Relaxed crystal structures

KCu5S3 (Cmcm), relaxed in r2SCAN:
{"group": "Cmcm", "cell": {"a": 3.965, "b": 6.861, "c": 23.84}, "sites": [["K", "4a", 0, 0, 0], ["S", "4c", 0, 0.0197, 0.25], ["Cu", "4c", 0, 0.688, 0.25], ["S", "8f", 0, 0.3374, 0.0935], ["Cu", "8f", 0, 0.6677, 0.1075], ["Cu", "8f", 0, 0.1923, 0.1743]]}

KAg2Cu3S3 (Cmcm), relaxed in r2SCAN:
{"group": "Cmcm", "cell": {"a": 3.939, "b": 6.79, "c": 26.238}, "sites": [["K", "4a", 0, 0, 0], ["S", "4c", 0, -0.0028, 0.25], ["Cu", "4c", 0, 0.6613, 0.25], ["S", "8f", 0, 0.3362, 0.0867], ["Cu", "8f", 0, 0.6688, 0.0961], ["Ag", "8f", 0, 0.1833, 0.1707]]}

KCu5S3 (P4/nbm), relaxed in r2SCAN:
{"group": "P4/nbm", "origin": 1, "cell": {"a": 5.31, "c": 10.247}, "sites": [["K", "2d", 0, 0.5, 0.5], ["Cu", "2a", 0, 0, 0], ["Cu", "8m", 0.1865, 0.6865, 0.1824], ["S", "2c", 0, 0.5, 0], ["S", "4g", 0, 0, 0.3065]]}

K2Cu9S6 (P422), relaxed in r2SCAN:
{"group": "P422", "cell": {"a": 5.343, "c": 10.037}, "sites": [["K", "2f", 0.5, 0, 0.5], ["Cu", "1a", 0, 0, 0], ["Cu", "8p", 0.3034, 0.1905, 0.1773], ["S", "2e", 0.5, 0, 0], ["S", "2g", 0, 0, 0.3068], ["S", "2h", 0.5, 0.5, 0.2979]]}

K2Cu9S6 (Amm2), relaxed in r2SCAN:
{"group": "Amm2", "cell": {"a": 9.988, "b": 7.606, "c": 7.819}, "sites": [["K", "4e", 0.5, 0.2534, 0.25], ["Cu", "2a", 0, 0, 0.0754], ["Cu", "4c", 0.2216, 0, 0.2501], ["Cu", "4c", 0.1434, 0, 0.7696], ["Cu", "8f", 0.1776, 0.2507, 0.0333], ["S", "4d", 0, 0.2565, 0.2217], ["S", "4c", 0.3018, 0, -0.0171], ["S", "4c", 0.3011, 0, 0.5087]]}

K2Cu9S6 (Amm2), relaxed in r2SCAN:
{"group": "Amm2", "cell": {"a": 10.102, "b": 7.464, "c": 7.964}, "sites": [["K", "4e", 0.5, 0.2585, 0.25], ["Cu", "2a", 0, 0, 0.1358], ["Cu", "4c", 0.2321, 0, 0.2544], ["Cu", "4c", 0.1285, 0, 0.7082], ["Cu", "8f", 0.1778, 0.2344, -0.0389], ["S", "4d", 0, 0.255, 0.289], ["S", "4c", 0.3117, 0, 0.0022], ["S", "4c", 0.2918, 0, 0.5194]]}
